Relaxed point defects in MgNaGeSe3 (C2/m)

Each is one defect in a periodic cell, named by the atoms that it adds and removes. Nearby atoms may have rearranged, and its site needn't be the most stable one. Unless it was free, the lattice is the bulk crystal's, which may come from another functional.

Ge in place of one Se atom (Ge9Mg8Na8Se23, charge +3, atomic moments summing to 0.6 μB), loosely relaxed in r2SCAN+rVV10:
48
Lattice="-5.5403 5.7911 7.5003 -5.5403 -5.7911 7.5003 7.7187 5.7911 7.4828" pbc="T T T"
Ge 0.012 0.184 1.497
Na -1.366 2.125 3.796
Se -3.446 -2.029 5.748
Se 0.007 -0.018 5.667
Se 3.256 2.123 5.711
Se -0.03 3.799 5.744
Se -3.438 2.06 5.811
Ge -2.33 0.008 6.218
Mg 1.096 2.004 7.471
Mg -2.172 3.82 7.478
Mg 4.412 3.884 7.498
Ge -2.227 -0.025 8.576
Ge 1.133 5.835 8.689
Se -1.22 -2.098 9.115
Se -4.532 -0.068 9.175
Se -1.096 1.969 9.156
Se 2.239 3.819 9.203
Se -1.237 5.845 9.192
Se -4.377 3.85 9.423
Se 5.408 5.743 9.424
Na -3.419 -1.997 11.132
Ge -3.457 5.62 11.09
Na -3.262 1.781 11.172
Na 3.233 1.939 11.195
Na -6.801 3.637 11.24
Na 0.077 3.712 11.178
Na 0.058 8.118 11.266
Se -2.367 4.053 12.873
Se 1.131 5.941 12.994
Se -2.136 0.014 13.245
Se -5.432 2.047 13.177
Se -8.777 0.033 13.31
Se 1.01 2.031 13.382
Se 1.148 9.712 13.504
Ge -1.118 5.933 13.681
Ge -4.436 -0.005 13.816
Mg -7.549 1.997 14.704
Mg 2.052 4.134 14.712
Mg -4.498 3.853 14.987
Mg 2.137 7.653 14.965
Mg -1.093 1.729 15.121
Ge -1.141 5.768 16.044
Se 0.026 3.769 16.543
Se -0.016 7.76 16.616
Se -3.3 2.082 16.656
Se -3.423 5.794 16.661
Na -2.289 3.897 18.75
Ge -3.283 5.938 21.537

Ge in place of one Se atom (Ge9Mg8Na8Se23, charge +1, atomic moments summing to 0.6 μB), loosely relaxed in r2SCAN+rVV10:
48
Lattice="-5.5403 5.7911 7.5003 -5.5403 -5.7911 7.5003 7.7187 5.7911 7.4828" pbc="T T T"
Ge 0.084 0.393 1.621
Na -1.433 2.022 3.867
Se 0.216 -0.04 5.655
Se -0.02 3.773 5.699
Se -3.553 -2.19 5.864
Ge -2.446 -0.005 5.926
Se -3.559 2.178 5.907
Mg 1.139 1.985 7.427
Mg -2.189 3.845 7.505
Mg 4.457 3.918 7.552
Ge -2.229 -0.03 8.333
Ge 1.124 5.824 8.587
Se -1.166 -2.051 9.041
Se -4.486 -0.059 9.143
Se -1.073 1.931 9.069
Se 2.219 3.82 9.175
Se -1.17 5.835 9.178
Se 5.396 5.815 9.32
Se -4.422 3.949 9.463
Na -3.406 -2.046 11.065
Na -3.233 1.843 11.098
Na 3.182 1.916 11.248
Na 0.035 3.717 11.17
Ge -3.651 5.694 11.235
Na 0.055 8.051 11.232
Na -6.876 3.779 11.273
Se -2.125 -0.013 13.134
Se -5.439 2.031 13.118
Se -2.219 3.861 13.093
Se 1.151 5.93 13.053
Se -2.203 7.909 13.244
Se -8.778 0.011 13.331
Se 0.992 1.983 13.384
Se 1.092 9.748 13.502
Ge -4.405 -0.02 13.72
Ge -1.107 5.864 13.737
Mg -7.512 1.949 14.72
Mg 2.008 4.083 14.75
Mg -4.404 3.835 14.92
Mg -1.115 1.84 15.036
Mg 2.091 7.718 14.998
Ge -1.11 5.784 16.105
Se -3.312 2.052 16.635
Se 0.03 3.771 16.635
Se -3.408 5.779 16.699
Se -0.002 7.777 16.709
Na -2.314 3.888 18.78
Ge -3.275 5.916 21.686

Ge in place of one Se atom (Ge9Mg8Na8Se23, charge -1, atomic moments summing to 0.4 μB), relaxed in r2SCAN+rVV10:
48
Lattice="-5.5403 5.7911 7.5003 -5.5403 -5.7911 7.5003 7.7187 5.7911 7.4828" pbc="T T T"
Ge -0.018 -0.001 1.154
Na -1.133 1.945 3.77
Se -0.021 3.801 5.708
Se -3.377 -1.898 5.799
Se 0.079 0.002 5.793
Se -3.383 1.893 5.789
Ge -2.154 0.002 6.626
Mg -2.339 3.828 7.204
Mg 1.043 2.037 7.528
Mg 4.429 3.844 7.454
Mg -5.496 -1.884 7.552
Mg -5.497 1.882 7.55
Ge 1.071 5.783 8.844
Ge -1.928 0.007 9.056
Se -1.164 2.545 9.134
Se 2.358 3.797 9.148
Se -4.443 -3.798 9.179
Se -4.437 3.799 9.175
Ge -1.38 5.759 9.218
Se 5.432 5.789 9.231
Se -4.426 -0.002 9.257
Na -3.333 -2.007 11.199
Na -3.34 2.006 11.201
Na 3.288 2.068 11.213
Na -6.669 3.841 11.275
Na 0.118 3.792 11.28
Na 0.108 7.783 11.27
Se -8.854 0.005 13.094
Se -2.197 -0.001 13.228
Se -5.565 1.986 13.22
Se 1.102 5.79 13.235
Se 1.057 2.036 13.276
Se -2.277 3.767 13.266
Se -2.277 7.813 13.264
Se 1.058 9.545 13.271
Ge -1.2 5.79 13.809
Ge -4.481 -0.003 13.929
Mg -7.877 1.96 14.734
Mg -1.117 1.943 14.957
Mg -4.498 3.756 15.031
Ge -1.178 5.79 16.17
Se -6.701 3.28 16.639
Se -3.19 1.986 16.652
Se 0.001 3.808 16.698
Se 0.005 7.77 16.698
Se -3.483 5.79 16.789
Na -2.25 3.724 18.711
Ge -3.407 5.791 21.279

Se in place of one Na atom (Ge8Mg8Na7Se25, charge +1), loosely relaxed in r2SCAN+rVV10:
48
Lattice="-5.5403 5.7911 7.5003 -5.5403 -5.7911 7.5003 7.7187 5.7911 7.4828" pbc="T T T"
Ge 0.159 0.096 1.245
Se -1.745 2.42 3.226
Se -3.264 -1.989 5.719
Se 0.051 0.063 5.728
Se -0.097 3.784 5.749
Se -3.485 1.99 6.003
Ge -2.215 0.044 6.35
Mg 4.242 3.65 7.265
Mg -5.298 -1.936 7.381
Mg 1.022 1.938 7.493
Mg -2.235 3.843 7.53
Mg -5.535 1.92 7.643
Ge 1.144 5.779 8.645
Ge -2.169 -0.02 8.704
Se -4.187 -3.739 9.099
Se -1.024 -2.013 9.216
Se -1.07 2.019 9.233
Se 2.316 3.785 9.152
Se -4.461 -0.036 9.318
Se -4.401 3.825 9.302
Se -1.124 5.79 9.279
Se 5.574 6.157 9.558
Na -3.448 -2.084 11.243
Na -3.303 1.962 11.23
Na 0.008 3.785 11.231
Na -0.004 7.817 11.242
Na 3.247 2.022 11.287
Na -6.559 3.842 11.311
Se -2.175 -0.09 13.172
Se -8.862 -0.039 13.202
Se -5.557 1.991 13.244
Se 1.144 5.807 13.217
Se -2.355 7.649 13.207
Se 1.032 2.01 13.311
Se -2.325 3.788 13.256
Se 1.001 9.551 13.385
Ge -4.479 -0.033 13.792
Ge -1.126 5.725 13.807
Mg -1.256 1.899 14.789
Mg -7.678 1.913 14.921
Mg -4.495 3.866 14.958
Ge -1.229 5.924 16.19
Se 0.121 3.863 16.351
Se -3.255 2.009 16.634
Se -0.014 7.863 16.719
Se -3.443 5.756 16.848
Na -2.274 3.632 18.835
Ge -3.414 5.782 21.366

Se in place of one Na atom (Ge8Mg8Na7Se25, charge +3), relaxed in r2SCAN+rVV10:
48
Lattice="-5.5403 5.7911 7.5003 -5.5403 -5.7911 7.5003 7.7187 5.7911 7.4828" pbc="T T T"
Ge 0.076 -0.03 1.323
Se -1.116 2.1 3.732
Se -0.052 0.208 5.321
Se -3.234 2.045 5.431
Se -0.031 3.816 5.68
Se -3.394 -2.072 5.761
Ge -2.296 -0.027 6.147
Mg 4.231 3.681 7.298
Mg 1.1 1.939 7.435
Mg -2.274 3.89 7.415
Mg -5.495 -1.896 7.557
Ge -2.175 0.04 8.515
Ge 1.053 5.737 8.586
Se -1.073 2.053 9.038
Se -1.081 -2.005 9.056
Se 2.232 3.778 9.119
Se -4.436 0.01 9.237
Se -4.372 3.716 9.214
Se -1.227 5.815 9.179
Se -4.546 -3.745 9.561
Se 5.556 5.998 9.642
Na -3.074 -1.9 11.231
Na -3.191 2.016 11.202
Na -6.653 3.664 11.237
Na -0.017 3.766 11.232
Na -0.026 7.786 11.229
Na 3.141 2.017 11.253
Se -8.872 0.011 13.233
Se -2.086 0.004 13.215
Se -5.448 2.088 13.21
Se -2.341 7.645 13.205
Se -2.289 3.777 13.336
Se 1.171 5.82 13.282
Se 1.023 2.055 13.423
Se 1.023 9.586 13.405
Ge -4.389 0.051 13.708
Ge -1.11 5.736 13.869
Mg -7.564 1.949 14.79
Mg -1.158 1.939 15.016
Mg -4.289 3.681 15.159
Mg 1.977 7.741 15.158
Ge -1.206 5.839 16.251
Se -3.507 5.792 16.742
Se -0.139 7.873 16.746
Se -3.256 1.856 16.752
Se -0.024 3.81 16.768
Na -2.508 3.883 18.73
Ge -3.413 5.836 21.44

Se in place of one Na atom (Ge8Mg8Na7Se25, charge -1), loosely relaxed in r2SCAN+rVV10:
48
Lattice="-5.5403 5.7911 7.5003 -5.5403 -5.7911 7.5003 7.7187 5.7911 7.4828" pbc="T T T"
Ge -0.014 0.06 1.174
Se -0.615 0.372 4.55
Se -3.493 -1.986 5.681
Se -0.116 3.835 5.733
Se -3.644 2.15 5.805
Ge -2.483 0.135 5.981
Se 0.687 0.078 6.493
Mg -2.303 3.882 7.443
Mg 4.456 3.915 7.446
Mg 1.123 2.288 7.565
Ge -2.089 0.053 8.368
Ge 1.071 5.826 8.687
Se -4.399 -3.733 9.117
Se -1.158 -1.986 9.13
Se -4.401 0.038 9.097
Se -1.153 2.095 9.133
Se -4.449 3.83 9.198
Se 5.405 5.813 9.165
Se 2.285 3.877 9.253
Se -1.205 5.832 9.303
Na -3.491 -1.99 11.163
Na -3.349 2 11.163
Na 3.231 1.959 11.202
Na -6.758 3.552 11.172
Na -0.031 3.794 11.225
Na -0.015 7.895 11.212
Se -2.243 0.027 13.181
Se -8.805 0.06 13.205
Se 1.015 2.02 13.241
Se -2.196 3.692 13.235
Se 1.064 5.825 13.169
Se -2.174 7.953 13.207
Se 1.001 9.665 13.224
Se -5.615 2.047 13.319
Ge -1.239 5.822 13.736
Ge -4.513 0.006 13.825
Mg -7.842 2.003 14.944
Mg 2.138 3.898 14.939
Mg -1.066 1.977 15.003
Mg 2.093 7.761 14.985
Mg -4.397 3.639 15.111
Ge -1.165 5.744 16.1
Se -0.061 7.783 16.62
Se 0.046 3.816 16.705
Se -3.264 1.979 16.765
Se -3.4 5.758 16.863
Na -2.112 3.841 18.695
Ge -3.377 5.829 21.301

Se in place of one Na atom (Ge8Mg8Na7Se25, charge -3), relaxed in r2SCAN+rVV10:
48
Lattice="-5.5403 5.7911 7.5003 -5.5403 -5.7911 7.5003 7.7187 5.7911 7.4828" pbc="T T T"
Ge -0.249 0.22 1.6
Se -1.115 1.235 3.749
Se -3.289 -1.846 5.654
Se -0.114 3.788 5.814
Ge -1.99 0.215 5.895
Se -3.479 2.145 6.024
Se 0.406 -0.235 6.193
Mg 4.445 3.746 7.148
Mg 1.025 1.942 7.539
Mg -5.554 2.046 7.606
Mg -2.254 3.924 7.59
Ge -2.236 0.036 8.369
Ge 1.145 5.765 8.714
Se 5.08 5.563 8.778
Se -4.306 -3.637 8.974
Se -1.22 -1.972 9.248
Se -4.522 0.061 9.152
Se -1.139 2.011 9.217
Se 2.196 3.704 9.204
Se -4.486 3.956 9.349
Se -1.146 5.831 9.325
Na -3.661 -2.034 11.159
Na -3.398 1.99 11.152
Na -0.011 3.744 11.234
Na -0.006 7.906 11.233
Na 3.346 1.981 11.311
Na -6.64 3.841 11.263
Se -2.287 -0.029 13.017
Se 1.098 5.841 13.147
Se -2.322 7.773 13.146
Se 1.095 2.007 13.245
Se -2.24 3.705 13.243
Se 1.167 9.609 13.229
Se -8.787 0.059 13.343
Se -5.545 2.028 13.359
Ge -1.197 5.768 13.744
Ge -4.492 -0.037 13.85
Mg -1.077 1.937 14.907
Mg -7.761 2.036 14.896
Mg 2.199 3.925 14.872
Mg -4.498 3.741 15.321
Ge -1.114 5.755 16.11
Se 0.056 3.792 16.629
Se -0.053 7.816 16.615
Se -3.264 1.978 16.81
Se -3.311 5.749 16.958
Na -1.881 3.734 18.805
Ge -3.356 5.826 21.609

Se in place of one Na atom (Ge8Mg8Na7Se25, charge +2, atomic moments summing to 0.7 μB), loosely relaxed in r2SCAN+rVV10:
48
Lattice="-5.5403 5.7911 7.5003 -5.5403 -5.7911 7.5003 7.7187 5.7911 7.4828" pbc="T T T"
Ge -0.071 -0.127 1.233
Se -1.073 2.077 3.74
Se -0.107 0.27 5.287
Se -3.357 2.062 5.652
Se -3.396 -2.052 5.793
Se -0.012 3.929 5.754
Ge -2.327 0.017 6.197
Mg 1.114 2.011 7.433
Mg 4.369 3.802 7.439
Mg -5.553 -1.864 7.54
Mg -2.254 3.876 7.455
Ge -2.161 0.009 8.56
Ge 1.076 5.781 8.666
Se -1.105 -2.049 9.104
Se -1.055 2.02 9.085
Se -4.439 -0.011 9.233
Se -4.391 3.714 9.192
Se 2.184 3.771 9.166
Se 5.357 5.651 9.237
Se -1.233 5.834 9.204
Se -4.727 -3.852 9.635
Na -3.193 -1.936 11.246
Na -3.225 2.012 11.195
Na 3.222 2.035 11.223
Na -6.695 3.693 11.227
Na -0.047 3.762 11.241
Na -0.033 7.814 11.252
Se -8.809 0.024 13.225
Se -2.096 0.014 13.187
Se 1.141 5.817 13.224
Se -5.413 2.147 13.253
Se -2.305 3.791 13.328
Se -2.293 7.753 13.268
Se 1.046 9.62 13.301
Se 1.064 2.068 13.363
Ge -4.357 0.1 13.797
Ge -1.136 5.765 13.842
Mg -7.524 1.954 14.762
Mg -1.118 1.877 14.986
Mg 2.094 7.746 15.01
Mg -4.258 3.686 15.227
Ge -1.168 5.803 16.209
Se -0.033 3.752 16.714
Se -3.475 5.806 16.74
Se -0.043 7.791 16.722
Se -3.219 1.883 16.82
Na -2.381 3.882 18.737
Ge -3.366 5.843 21.362

Se in place of one Na atom (Ge8Mg8Na7Se25, charge -2, atomic moments summing to 0.6 μB), relaxed in r2SCAN+rVV10:
48
Lattice="-5.5403 5.7911 7.5003 -5.5403 -5.7911 7.5003 7.7187 5.7911 7.4828" pbc="T T T"
Ge -0.125 0.141 1.434
Se -1.075 0.903 3.757
Se -3.315 -1.907 5.694
Se -0.109 3.79 5.8
Ge -2.107 0.144 6.041
Se -3.485 2.111 5.96
Se 0.335 -0.07 6.155
Mg 4.408 3.789 7.268
Mg -5.554 2.007 7.577
Mg 1.05 2.001 7.583
Mg -2.254 3.9 7.551
Ge -2.241 0.033 8.471
Ge 1.125 5.793 8.688
Se 5.159 5.719 8.834
Se -4.3 -3.672 9.016
Se -1.167 -1.969 9.212
Se -4.521 0.043 9.199
Se -1.145 2.027 9.226
Se 2.231 3.765 9.206
Se -4.448 3.888 9.289
Se -1.157 5.831 9.305
Na -3.597 -2.039 11.183
Na -3.381 1.995 11.189
Na -6.643 3.775 11.246
Na -0.02 3.776 11.236
Na -0.029 7.908 11.232
Na 3.319 1.993 11.276
Se -2.263 -0.018 13.068
Se 1.09 2.019 13.241
Se 1.101 5.834 13.163
Se -2.307 7.802 13.207
Se -8.787 0.042 13.282
Se -5.558 2.041 13.338
Se -2.28 3.764 13.261
Se 1.116 9.611 13.252
Ge -4.495 -0.026 13.826
Ge -1.182 5.797 13.781
Mg -7.758 2.004 14.915
Mg -1.103 1.992 14.886
Mg 2.2 3.904 14.906
Mg -4.454 3.781 15.208
Ge -1.097 5.761 16.144
Se -0.037 7.828 16.639
Se 0.059 3.785 16.659
Se -3.286 2.003 16.767
Se -3.328 5.766 16.905
Na -1.975 3.753 18.78
Ge -3.347 5.82 21.492

Se in place of one Na atom (Ge8Mg8Na7Se25, charge -4, atomic moments summing to 0.7 μB), relaxed in r2SCAN+rVV10:
48
Lattice="-5.5403 5.7911 7.5003 -5.5403 -5.7911 7.5003 7.7187 5.7911 7.4828" pbc="T T T"
Ge -0.25 0.269 1.582
Se -1.106 1.181 3.75
Se -3.28 -1.83 5.65
Se -0.132 3.769 5.807
Ge -1.981 0.269 5.904
Se -3.57 2.174 6.072
Se 0.474 -0.257 6.225
Mg 4.425 3.748 7.124
Mg 0.995 1.914 7.545
Mg -5.584 2.084 7.637
Mg -2.299 3.92 7.59
Ge -2.239 0.039 8.376
Ge 1.146 5.746 8.705
Se 5.016 5.538 8.752
Se -4.21 -3.604 8.921
Se -4.535 0.067 9.176
Se -1.151 2.023 9.231
Se 2.152 3.664 9.214
Se -1.172 -1.944 9.278
Se -4.486 3.96 9.332
Se -1.147 5.837 9.305
Na -3.677 -2.054 11.144
Na -3.414 2.007 11.14
Na -0.018 3.75 11.235
Na -0.015 7.885 11.232
Na 3.361 1.999 11.329
Na -6.64 3.901 11.251
Se -2.309 -0.051 12.976
Se -2.327 7.759 13.144
Se 1.105 2.019 13.236
Se -2.198 3.665 13.244
Se 1.094 5.839 13.164
Se 1.12 9.637 13.192
Se -8.775 0.063 13.315
Se -5.527 2.037 13.354
Ge -4.503 -0.052 13.837
Ge -1.202 5.751 13.758
Mg -1.05 1.908 14.91
Mg -7.735 2.082 14.858
Mg 2.247 3.924 14.872
Mg -4.477 3.744 15.35
Ge -1.099 5.734 16.128
Se 0.079 3.766 16.641
Se -0.073 7.822 16.62
Se -3.265 1.962 16.819
Se -3.284 5.727 17.006
Na -1.871 3.72 18.823
Ge -3.352 5.827 21.597

Se in place of one Mg atom (Ge8Mg7Na8Se25, charge +2), relaxed in r2SCAN+rVV10:
48
Lattice="-5.5403 5.7911 7.5003 -5.5403 -5.7911 7.5003 7.7187 5.7911 7.4828" pbc="T T T"
Ge -0.04 -0.031 1.163
Na -1.152 2.016 3.773
Se 0.005 -0.013 5.69
Se -3.393 2.028 5.791
Se -0.04 3.777 5.773
Se -3.386 -2.046 5.854
Ge -2.266 0.039 6.335
Mg 1.09 1.95 7.481
Mg -2.181 3.848 7.483
Mg 4.361 3.849 7.482
Ge -2.203 -0.02 8.685
Ge 1.109 5.792 8.664
Se -4.398 -3.753 9.139
Se -1.077 -2.012 9.197
Se -1.099 1.985 9.225
Se -4.346 3.839 9.212
Se 2.221 3.776 9.191
Se -4.529 -0.032 9.262
Se -1.185 5.785 9.273
Se 5.424 5.801 9.283
Na 3.327 2.019 11.198
Na -6.581 3.781 11.21
Na -0.04 3.785 11.208
Na -0.035 7.83 11.203
Na -3.317 -1.999 11.257
Na -3.319 2.045 11.264
Se -8.783 0.008 13.181
Se -2.18 -0.006 13.196
Se 1.171 5.757 13.208
Se -2.258 7.777 13.233
Se -5.582 2.023 13.264
Se 1.036 2.038 13.327
Se -2.279 3.783 13.27
Se 0.985 9.633 13.253
Ge -4.473 0.003 13.807
Ge -1.153 5.776 13.784
Mg -7.666 1.903 14.995
Mg -1.237 1.902 14.972
Se 2.177 3.799 14.979
Mg -4.45 3.854 14.983
Mg 2.176 7.798 14.973
Ge -1.096 5.828 16.135
Se 0.025 3.741 16.618
Se -3.32 2.022 16.703
Se 0.029 7.819 16.674
Se -3.367 5.777 16.776
Na -2.323 3.781 18.76
Ge -3.32 5.764 21.301

Se in place of one Mg atom (Ge8Mg7Na8Se25, charge -2), relaxed in r2SCAN+rVV10:
48
Lattice="-5.5403 5.7911 7.5003 -5.5403 -5.7911 7.5003 7.7187 5.7911 7.4828" pbc="T T T"
Ge 0.041 0.008 1.144
Na -1.018 1.961 3.75
Se -3.157 -2.118 5.544
Se -3.302 2.045 5.713
Se -0.042 -0.001 5.839
Se -0.016 3.74 5.781
Ge -2.436 -0.071 6.365
Mg -2.199 3.817 7.437
Mg 1.091 1.868 7.487
Mg 4.364 3.817 7.506
Se -5.47 -0.318 7.632
Ge 1.059 5.765 8.637
Ge -2.276 -0.071 8.762
Se -4.373 -3.854 9.233
Se -1.054 -2.063 9.155
Se -1.095 1.953 9.155
Se -4.362 3.757 9.16
Se 2.189 3.76 9.167
Se -1.237 5.761 9.197
Se 5.47 5.753 9.269
Se -4.345 -0.115 9.896
Na -0.102 3.651 11.147
Na 3.178 2.002 11.208
Na -6.508 3.786 11.237
Na -0.072 7.803 11.166
Na -3.223 -2.287 11.294
Na -3.249 2.094 11.299
Se 1.054 5.715 12.697
Se -8.846 -0.03 13.158
Se -2.147 -0.032 13.234
Se 0.975 1.947 13.184
Se 0.965 9.574 13.243
Se -5.581 1.959 13.268
Se -2.278 3.761 13.325
Se -2.253 7.717 13.335
Ge -4.437 -0.029 13.786
Ge -1.025 5.727 13.771
Mg -7.873 1.965 14.944
Mg 2.176 7.952 14.895
Mg -1.038 1.963 15.006
Mg -4.443 3.842 14.983
Ge -0.957 5.722 16.165
Se -3.322 1.943 16.681
Se -3.342 5.788 16.655
Se -0.083 7.851 16.753
Se -0.226 3.654 16.941
Na -2.412 3.775 18.73
Ge -3.423 5.818 21.265

Se in place of one Mg atom (Ge8Mg7Na8Se25, charge -4), loosely relaxed in r2SCAN+rVV10:
48
Lattice="-5.5403 5.7911 7.5003 -5.5403 -5.7911 7.5003 7.7187 5.7911 7.4828" pbc="T T T"
Ge 0.024 -0.048 1.222
Se 1.386 1.51 2.371
Na -1.048 2.056 3.727
Se -3.293 -1.747 5.434
Se 0.085 0.075 5.667
Se -3.306 2.192 5.789
Se -0.061 3.885 5.812
Ge -2.216 0.139 6.233
Mg 1.116 2.007 7.365
Mg -5.466 1.818 7.539
Mg 4.488 3.865 7.521
Mg -3.556 -3.177 7.61
Mg -2.245 4.055 7.582
Ge -2.184 0.052 8.607
Ge 1.132 5.786 8.753
Se -1.233 -2.09 8.99
Se -1.047 2.064 9.14
Se 2.318 3.747 9.128
Se -4.399 3.668 9.218
Se -4.416 -0.03 9.318
Se 5.431 5.792 9.419
Se -1.052 5.687 9.513
Na 3.451 1.936 11.204
Na -6.52 3.799 11.245
Na -3.33 -1.903 11.264
Na -3.201 2.005 11.255
Na -0.029 8.077 11.277
Na 0.401 3.463 11.62
Se 0.949 0.662 11.722
Se 1.217 5.993 12.907
Se -5.46 2.017 13.176
Se -2.103 0.012 13.258
Se -2.047 3.701 13.317
Se -2.21 7.816 13.256
Se -8.843 0.323 13.534
Se 1.127 9.469 13.637
Ge -0.956 5.804 13.68
Ge 1.979 0.376 13.805
Ge -4.391 0.066 13.879
Se 1.51 2.721 14.436
Mg -4.417 3.78 14.847
Mg -0.867 2.193 15.416
Ge -1.049 5.794 16.062
Se -3.406 5.799 16.285
Se -3.306 2.055 16.74
Se 0.018 7.782 16.736
Se -0.31 4.01 17.32
Na -2.704 4.178 18.867

Se in place of one Mg atom (Ge8Mg7Na8Se25, charge +1, atomic moments summing to 0.7 μB), relaxed in r2SCAN+rVV10:
48
Lattice="-5.5403 5.7911 7.5003 -5.5403 -5.7911 7.5003 7.7187 5.7911 7.4828" pbc="T T T"
Ge -0.034 0.015 1.092
Na -1.156 1.987 3.772
Se -0.024 -0.032 5.73
Se -3.397 2.009 5.828
Se -0.062 3.76 5.772
Se -3.408 -2.046 5.859
Ge -2.289 0.021 6.414
Mg 1.105 1.949 7.488
Mg 4.383 3.84 7.454
Mg -2.202 3.856 7.49
Mg -5.492 1.948 7.598
Ge 1.112 5.801 8.634
Ge -2.209 0.045 8.777
Se -4.42 -3.703 9.106
Se -1.079 -1.987 9.219
Se -1.02 2.038 9.197
Se 2.255 3.804 9.175
Se -4.355 3.901 9.228
Se 5.435 5.797 9.247
Se -1.179 5.807 9.266
Se -4.425 0.195 9.528
Na -3.348 -1.977 11.247
Na 3.275 2.008 11.21
Na -6.573 3.788 11.203
Na 0.009 3.847 11.203
Na -0.035 7.835 11.201
Na -3.243 2.119 11.278
Se 0.847 1.757 13.016
Se -8.813 -0.005 13.174
Se -2.202 -0.011 13.181
Se 1.182 5.761 13.196
Se -2.276 7.765 13.239
Se -5.598 2.028 13.274
Se -2.269 3.8 13.284
Se 1.037 9.481 13.319
Ge -4.491 -0.006 13.776
Ge -1.123 5.785 13.795
Mg -1.183 1.89 14.921
Se 2.169 3.785 14.945
Mg -7.692 1.929 14.996
Mg -4.457 3.855 14.994
Ge -1.089 5.803 16.147
Se 0.034 3.723 16.599
Se -3.304 2.022 16.668
Se 0.015 7.802 16.704
Se -3.365 5.763 16.779
Na -2.318 3.742 18.763
Ge -3.386 5.731 21.22

Se in place of one Mg atom (Ge8Mg7Na8Se25, charge -1, atomic moments summing to 0.6 μB), relaxed in r2SCAN+rVV10:
48
Lattice="-5.5403 5.7911 7.5003 -5.5403 -5.7911 7.5003 7.7187 5.7911 7.4828" pbc="T T T"
Ge 0.038 -0.018 1.156
Na -1.034 1.977 3.737
Se -3.338 -2.005 5.72
Se -3.294 2.047 5.724
Se 0 -0.02 5.787
Se -0.039 3.76 5.784
Ge -2.311 -0.002 6.373
Mg 1.09 1.905 7.483
Mg 4.391 3.831 7.488
Mg -2.208 3.851 7.46
Se -5.438 -0.47 7.573
Ge 1.087 5.767 8.649
Ge -2.208 -0.044 8.766
Se -4.392 3.712 9.14
Se -1.047 -2.057 9.158
Se -1.074 1.984 9.171
Se 2.222 3.756 9.161
Se -1.204 5.765 9.243
Se -4.368 -3.896 9.28
Se 5.463 5.751 9.26
Se -4.316 -0.16 9.839
Na 3.236 1.996 11.211
Na -0.082 3.623 11.174
Na -6.621 3.767 11.233
Na -0.069 7.84 11.168
Na -3.234 -2.275 11.309
Na -3.312 2.107 11.269
Se 0.99 5.727 12.73
Se -8.833 -0.009 13.184
Se -2.171 -0.008 13.2
Se 1.011 1.957 13.199
Se 0.984 9.577 13.226
Se -5.625 1.982 13.291
Se -2.311 3.738 13.31
Se -2.277 7.739 13.33
Ge -4.457 -0.018 13.793
Ge -1.121 5.722 13.761
Mg 2.195 7.89 14.836
Mg -7.875 1.935 14.995
Mg -1.042 1.947 14.985
Mg -4.443 3.812 14.995
Ge -1.061 5.722 16.147
Se -3.294 1.952 16.686
Se -3.383 5.788 16.695
Se 0.002 7.779 16.671
Se -0.133 3.713 16.852
Na -2.342 3.777 18.726
Ge -3.413 5.813 21.279

Se in place of one Mg atom (Ge8Mg7Na8Se25, charge -3, atomic moments summing to 0.7 μB), relaxed in r2SCAN+rVV10:
48
Lattice="-5.5403 5.7911 7.5003 -5.5403 -5.7911 7.5003 7.7187 5.7911 7.4828" pbc="T T T"
Ge 0.019 -0.057 1.237
Se 1.287 1.622 2.281
Na -1.108 2.059 3.786
Se -3.356 -1.673 5.473
Se 0.093 0.087 5.693
Se -3.301 2.204 5.845
Se -0.032 3.886 5.825
Ge -2.194 0.158 6.29
Mg 1.108 2.022 7.423
Mg -3.456 -3.232 7.533
Mg 4.471 3.88 7.546
Mg -5.47 1.83 7.562
Mg -2.219 4.036 7.622
Ge -2.188 0.056 8.657
Ge 1.13 5.794 8.769
Se -1.232 -2.089 9.015
Se -1.042 2.071 9.174
Se -4.405 3.683 9.249
Se 2.313 3.766 9.166
Se -4.42 -0.008 9.344
Se 5.435 5.777 9.392
Se -1.06 5.691 9.527
Na -0.05 7.998 11.25
Na -3.332 -1.894 11.283
Na -3.221 2.015 11.26
Na 3.605 2.045 11.253
Na -6.537 3.825 11.27
Na 0.311 3.587 11.507
Se 1.152 0.8 11.646
Se 1.173 5.986 13.025
Se -5.483 2.015 13.187
Se -2.088 0.061 13.311
Se -2.141 3.771 13.289
Se -2.239 7.864 13.298
Se -8.778 0.256 13.519
Se 1.112 9.49 13.549
Ge -1.034 5.838 13.724
Ge 2.076 0.181 13.801
Ge -4.4 0.079 13.896
Se 1.372 2.541 14.193
Mg -4.461 3.776 14.872
Mg -0.998 2.086 15.249
Ge -1.079 5.788 16.1
Se -3.448 5.763 16.391
Se 0.03 7.779 16.724
Se -3.311 2.058 16.751
Se -0.178 3.917 17.087
Na -2.465 4.049 18.858

Se in place of one Mg atom (Ge8Mg7Na8Se25, charge -5, atomic moments summing to 0.7 μB), loosely relaxed in r2SCAN+rVV10:
48
Lattice="-5.5403 5.7911 7.5003 -5.5403 -5.7911 7.5003 7.7187 5.7911 7.4828" pbc="T T T"
Ge 0.073 0.008 1.206
Se 1.473 1.547 2.489
Na -1.008 2.04 3.718
Se -3.249 -1.813 5.45
Se 0.09 0.064 5.674
Se -3.307 2.176 5.749
Se -0.058 3.886 5.812
Ge -2.223 0.118 6.21
Mg 1.125 1.994 7.362
Mg -5.44 1.851 7.542
Mg 4.519 3.866 7.538
Mg -2.3 4.083 7.555
Mg -3.646 -3.183 7.674
Ge -2.172 0.06 8.58
Ge 1.137 5.783 8.752
Se -1.196 -2.06 8.99
Se -1.057 2.095 9.072
Se 2.32 3.736 9.118
Se -4.411 -0.059 9.276
Se -4.367 3.642 9.254
Se -1.056 5.696 9.486
Se 5.408 5.788 9.452
Na 3.429 1.904 11.197
Na -3.158 2.001 11.243
Na -6.494 3.811 11.218
Na -3.302 -1.873 11.286
Na -0.066 8.058 11.263
Se 0.852 0.706 11.607
Na 0.391 3.464 11.611
Se 1.232 5.964 12.794
Se -5.439 2.013 13.165
Se -2.095 -0.002 13.257
Se -2.037 3.679 13.339
Se -2.198 7.781 13.285
Se -8.924 0.338 13.554
Se 1.091 9.396 13.595
Ge -0.903 5.775 13.66
Ge 1.784 0.418 13.766
Ge -4.38 0.06 13.878
Se 1.482 2.824 14.519
Mg -4.408 3.784 14.845
Mg -0.839 2.187 15.503
Ge -0.988 5.764 16.055
Se -3.349 5.792 16.284
Se -3.317 2.064 16.74
Se 0.034 7.772 16.748
Se -0.336 4.02 17.423
Na -2.753 4.216 18.907
